Relaxed structures: P63/mmc Mg(10-10) on C2/m Ni3Sn4(100)

5 cells of Mg(10-10) on 4 of Ni3Sn4(100), with [0001] along [001]; the film is strained by +2.9% and −0.7% in the plane and −0.9% along its normal. The learned potential PET-MAD placed the film on the substrate, for up to three pairs of terminations. DFT then relaxed up to 6 Å on each side of the interface, with the rest of the substrate held and the rest of the film rigid, and the same atoms of each slab alone.

The interface (Mg50Ni24Sn32), relaxed in r2SCAN+rVV10:
106
Lattice="0 5.2005 0 -16.1625 0 0 0 0 38.4" pbc="T T F"
Sn -14.145 0.593 7.431
Sn -10.104 0.593 7.431
Sn -6.063 0.593 7.431
Sn -2.023 0.593 7.431
Sn -12.126 3.583 8.366
Sn -8.085 3.583 8.366
Sn -4.044 3.583 8.366
Sn -0.004 3.583 8.366
Ni -12.125 1.033 9.149
Ni -8.085 1.033 9.149
Ni -4.044 1.033 9.149
Ni -0.004 1.033 9.149
Ni -14.143 4.712 9.883
Ni -10.102 4.712 9.883
Ni -6.061 4.712 9.883
Ni -2.021 4.712 9.883
Sn -14.145 2.146 10.329
Sn -10.104 2.146 10.329
Sn -6.064 2.146 10.329
Sn -2.023 2.146 10.329
Sn -12.123 4.986 11.498
Sn -8.082 4.986 11.498
Sn -4.042 4.986 11.498
Sn -0.001 4.986 11.498
Ni -14.143 3.622 12.375
Ni -10.102 3.622 12.375
Ni -6.062 3.622 12.375
Ni -2.021 3.622 12.375
Sn -12.115 2.239 13.191
Sn -8.067 2.231 13.243
Sn -4.059 2.231 13.243
Sn -0.01 2.238 13.19
Sn -14.144 5.161 14.329
Sn -10.072 5.146 14.36
Sn -6.064 5.122 14.42
Sn -2.055 5.147 14.358
Ni -14.145 2.608 14.865
Ni -10.106 2.584 14.912
Ni -2.021 2.584 14.91
Ni -6.063 2.557 14.985
Ni -12.127 1.084 15.56
Ni 0 1.084 15.557
Ni -8.077 1.063 15.673
Ni -4.051 1.063 15.673
Sn -12.125 3.732 16.253
Sn -8.091 3.67 16.327
Sn -4.035 3.672 16.326
Sn -0.003 3.732 16.251
Sn -14.147 1.461 17.189
Sn -10.188 1.346 17.263
Sn -1.941 1.347 17.257
Sn -6.061 1.34 17.489
Ni -8.206 0.145 18.182
Ni -3.918 0.143 18.189
Ni -16.049 0.187 18.154
Ni -12.247 0.187 18.155
Mg -6.079 3.833 19.038
Mg -15.962 2.962 19.224
Mg -12.351 2.967 19.226
Mg -9.052 3.2 19.309
Mg -3.116 3.173 19.307
Mg -14.153 0.334 20.041
Mg -1.457 0.45 20.149
Mg -10.7 0.469 20.162
Mg -7.621 0.771 20.504
Mg -4.527 0.75 20.51
Mg -14.163 3.049 22.04
Mg -10.873 3.102 22.065
Mg -1.295 3.092 22.061
Mg -7.655 3.272 22.163
Mg -4.518 3.261 22.163
Mg -15.767 0.486 22.913
Mg -12.561 0.49 22.917
Mg -2.805 0.546 23.047
Mg -9.356 0.554 23.045
Mg -6.082 0.61 23.095
Mg -15.781 3.138 24.883
Mg -12.549 3.138 24.883
Mg -9.316 3.138 24.883
Mg -6.084 3.138 24.883
Mg -2.851 3.138 24.883
Mg -14.165 0.537 25.747
Mg -10.932 0.537 25.747
Mg -7.7 0.537 25.747
Mg -4.468 0.537 25.747
Mg -1.235 0.537 25.747
Mg -14.166 3.139 27.626
Mg -10.934 3.139 27.626
Mg -7.701 3.139 27.626
Mg -4.469 3.139 27.626
Mg -1.236 3.139 27.626
Mg -15.784 0.536 28.414
Mg -12.552 0.536 28.414
Mg -9.319 0.536 28.414
Mg -6.087 0.536 28.414
Mg -2.854 0.536 28.414
Mg -15.784 3.135 30.369
Mg -12.551 3.135 30.369
Mg -9.319 3.135 30.369
Mg -6.086 3.135 30.369
Mg -2.853 3.135 30.369
Mg -14.168 0.534 31.07
Mg -10.935 0.534 31.07
Mg -7.703 0.534 31.07
Mg -4.47 0.534 31.07
Mg -1.238 0.534 31.07

The strained slab of P63/mmc Mg(10-10) alone (Mg50), relaxed in r2SCAN+rVV10:
50
Lattice="0 5.2005 0 -16.1625 0 0 0 0 25.6" pbc="T T F"
Mg -15.795 3.127 7.024
Mg -12.562 3.128 7.024
Mg -9.33 3.128 7.024
Mg -6.097 3.128 7.024
Mg -2.865 3.128 7.024
Mg -14.179 0.528 7.686
Mg -10.946 0.528 7.686
Mg -7.713 0.528 7.686
Mg -4.481 0.528 7.686
Mg -1.249 0.528 7.686
Mg -14.178 3.129 9.679
Mg -10.946 3.129 9.68
Mg -7.713 3.129 9.68
Mg -4.481 3.13 9.68
Mg -1.248 3.13 9.68
Mg -15.795 0.53 10.465
Mg -12.562 0.529 10.465
Mg -9.33 0.529 10.465
Mg -6.097 0.529 10.465
Mg -2.865 0.53 10.465
Mg -15.794 3.13 12.366
Mg -12.562 3.13 12.366
Mg -9.329 3.13 12.366
Mg -6.097 3.13 12.366
Mg -2.864 3.13 12.366
Mg -14.178 0.53 13.23
Mg -10.945 0.53 13.23
Mg -7.713 0.53 13.23
Mg -4.48 0.53 13.23
Mg -1.248 0.53 13.23
Mg -14.179 3.131 15.109
Mg -10.947 3.131 15.109
Mg -7.714 3.131 15.109
Mg -4.482 3.131 15.109
Mg -1.249 3.131 15.109
Mg -15.797 0.528 15.898
Mg -12.565 0.528 15.898
Mg -9.332 0.528 15.898
Mg -6.1 0.528 15.898
Mg -2.867 0.528 15.898
Mg -15.796 3.127 17.852
Mg -12.564 3.127 17.852
Mg -9.331 3.127 17.852
Mg -6.099 3.127 17.852
Mg -2.866 3.127 17.852
Mg -14.181 0.527 18.553
Mg -10.948 0.527 18.553
Mg -7.715 0.527 18.553
Mg -4.483 0.527 18.553
Mg -1.25 0.527 18.553

The interface (Mg50Ni24Sn32), relaxed in r2SCAN+rVV10:
106
Lattice="0 5.2005 0 -16.1625 0 0 0 0 38.4" pbc="T T F"
Sn -14.144 3.26 7.308
Sn -10.103 3.26 7.308
Sn -6.062 3.26 7.308
Sn -2.022 3.26 7.308
Ni -12.124 2.052 8.225
Ni -8.083 2.052 8.225
Ni -4.043 2.052 8.225
Ni -0.002 2.052 8.225
Sn -14.142 0.588 8.889
Sn -10.102 0.588 8.889
Sn -6.061 0.588 8.889
Sn -2.021 0.588 8.889
Sn -12.123 3.597 10.105
Sn -8.082 3.597 10.105
Sn -4.042 3.597 10.105
Sn -0.001 3.597 10.105
Ni -12.124 0.982 10.649
Ni -8.083 0.982 10.649
Ni -4.043 0.982 10.649
Ni -0.002 0.982 10.649
Ni -14.143 4.711 11.418
Ni -10.102 4.711 11.418
Ni -6.062 4.711 11.418
Ni -2.021 4.711 11.418
Sn -14.145 2.104 11.933
Sn -10.105 2.104 11.933
Sn -6.064 2.104 11.933
Sn -2.023 2.104 11.933
Sn -12.119 5.02 13.089
Sn -8.076 5.035 13.113
Sn -4.048 5.035 13.112
Sn -0.005 5.02 13.089
Ni -14.143 3.628 13.913
Ni -10.096 3.633 13.933
Ni -2.027 3.633 13.932
Ni -6.062 3.646 13.968
Sn -12.117 2.247 14.732
Sn -0.005 2.248 14.731
Sn -8.073 2.263 14.776
Sn -4.05 2.263 14.775
Sn -14.141 5.072 15.97
Sn -10.126 5.082 16.008
Sn -1.996 5.082 16.007
Sn -6.061 5.106 16.1
Ni -14.142 2.511 16.4
Ni -10.123 2.516 16.451
Ni -6.061 2.516 16.505
Ni -1.999 2.516 16.451
Ni -16.111 1.017 17.055
Ni -12.172 1.017 17.057
Ni -8.153 1.029 17.089
Ni -3.969 1.029 17.087
Sn -16.147 3.613 17.797
Sn -12.137 3.612 17.798
Sn -8.084 3.61 17.878
Sn -4.037 3.61 17.876
Mg -14.143 1.436 18.928
Mg -10.494 1.303 18.952
Mg -1.619 1.301 18.954
Mg -7.566 1.127 19.561
Mg -4.547 1.128 19.56
Mg -6.058 3.752 20.406
Mg -9.359 3.88 20.513
Mg -2.761 3.878 20.512
Mg -15.74 4.106 20.536
Mg -12.546 4.111 20.535
Mg -9.363 1.29 22.177
Mg -2.736 1.287 22.172
Mg -15.712 1.429 22.166
Mg -12.545 1.434 22.167
Mg -6.051 1.238 22.253
Mg -7.681 3.892 23.143
Mg -4.425 3.891 23.144
Mg -10.927 3.949 23.18
Mg -1.18 3.945 23.18
Mg -14.134 3.995 23.178
Mg -14.132 1.337 25.015
Mg -10.9 1.337 25.015
Mg -7.667 1.337 25.015
Mg -4.435 1.337 25.015
Mg -1.202 1.337 25.015
Mg -15.748 3.937 25.879
Mg -12.516 3.937 25.879
Mg -9.283 3.937 25.879
Mg -6.051 3.937 25.879
Mg -2.818 3.937 25.879
Mg -15.75 1.338 27.758
Mg -12.517 1.338 27.758
Mg -9.285 1.338 27.758
Mg -6.052 1.338 27.758
Mg -2.82 1.338 27.758
Mg -14.135 3.936 28.547
Mg -10.903 3.936 28.547
Mg -7.67 3.936 28.547
Mg -4.438 3.936 28.547
Mg -1.205 3.936 28.547
Mg -14.134 1.334 30.501
Mg -10.902 1.334 30.501
Mg -7.669 1.334 30.501
Mg -4.437 1.334 30.501
Mg -1.204 1.334 30.501
Mg -15.751 3.934 31.202
Mg -12.518 3.934 31.202
Mg -9.286 3.934 31.202
Mg -6.053 3.934 31.202
Mg -2.821 3.934 31.202

The interface (Mg50Ni24Sn32), relaxed in r2SCAN+rVV10:
106
Lattice="0 5.2005 0 -16.1625 0 0 0 0 38.4" pbc="T T F"
Sn -12.124 3.753 7.385
Sn -8.084 3.753 7.385
Sn -4.043 3.753 7.385
Sn -0.003 3.753 7.385
Ni -12.122 1.063 8.17
Ni -8.081 1.063 8.17
Ni -4.041 1.063 8.17
Ni 0 1.063 8.17
Ni -14.144 4.776 8.842
Ni -10.104 4.776 8.842
Ni -6.063 4.776 8.842
Ni -2.022 4.776 8.842
Sn -14.144 2.205 9.137
Sn -10.104 2.205 9.137
Sn -6.063 2.205 9.137
Sn -2.022 2.205 9.137
Sn -12.122 4.99 10.456
Sn -8.082 4.99 10.456
Sn -4.041 4.99 10.456
Sn -0.001 4.99 10.456
Ni -14.142 3.611 11.29
Ni -10.101 3.611 11.29
Ni -6.061 3.611 11.29
Ni -2.02 3.611 11.29
Sn -12.122 2.22 12.097
Sn -8.081 2.22 12.097
Sn -4.041 2.22 12.097
Sn 0 2.22 12.097
Sn -10.11 5.149 13.283
Sn -6.06 5.147 13.285
Sn -2.014 5.149 13.281
Sn -14.142 5.151 13.278
Ni -14.143 2.545 13.776
Ni -10.113 2.537 13.777
Ni -6.06 2.528 13.776
Ni -2.01 2.539 13.776
Ni -16.158 1.085 14.619
Ni -12.127 1.084 14.62
Ni -8.088 1.066 14.603
Ni -4.034 1.068 14.606
Sn -8.081 3.648 15.066
Sn -12.123 3.689 15.12
Sn -4.042 3.653 15.072
Sn 0.001 3.692 15.121
Sn -14.144 1.351 16.221
Sn -10.122 1.372 16.261
Sn -6.059 1.387 16.295
Sn -2.001 1.368 16.252
Ni -8.103 5.183 17.013
Ni -4.014 5.184 17.03
Ni -16.139 0 17.186
Ni -12.152 5.199 17.178
Sn -14.146 3.773 17.849
Sn -10.1 3.842 17.877
Sn -2.02 3.829 17.871
Sn -6.061 3.899 17.888
Mg -7.708 1.283 19.249
Mg -4.517 1.298 19.249
Mg -14.186 1.216 19.269
Mg -10.907 1.278 19.278
Mg -1.311 1.268 19.278
Mg -15.945 3.927 20.162
Mg -12.412 3.93 20.185
Mg -9.215 3.865 20.54
Mg -3.024 3.888 20.5
Mg -6.122 3.808 20.662
Mg -15.809 1.303 22.07
Mg -12.572 1.302 22.073
Mg -2.875 1.275 22.144
Mg -6.108 1.221 22.186
Mg -9.342 1.26 22.155
Mg -14.194 3.898 22.968
Mg -11.006 3.875 23.067
Mg -1.218 3.881 23.051
Mg -7.751 3.85 23.174
Mg -4.462 3.854 23.165
Mg -14.19 1.269 24.939
Mg -10.958 1.269 24.939
Mg -7.725 1.269 24.939
Mg -4.493 1.269 24.939
Mg -1.26 1.269 24.939
Mg -15.807 3.869 25.804
Mg -12.574 3.869 25.804
Mg -9.342 3.869 25.804
Mg -6.109 3.869 25.804
Mg -2.877 3.869 25.804
Mg -15.808 1.27 27.682
Mg -12.575 1.27 27.682
Mg -9.343 1.27 27.682
Mg -6.11 1.27 27.682
Mg -2.878 1.27 27.682
Mg -14.193 3.868 28.471
Mg -10.961 3.868 28.471
Mg -7.728 3.868 28.471
Mg -4.496 3.868 28.471
Mg -1.263 3.868 28.471
Mg -14.193 1.266 30.426
Mg -10.96 1.266 30.426
Mg -7.728 1.266 30.426
Mg -4.495 1.266 30.426
Mg -1.263 1.266 30.426
Mg -15.809 3.866 31.126
Mg -12.577 3.866 31.126
Mg -9.344 3.866 31.126
Mg -6.112 3.866 31.126
Mg -2.879 3.866 31.126
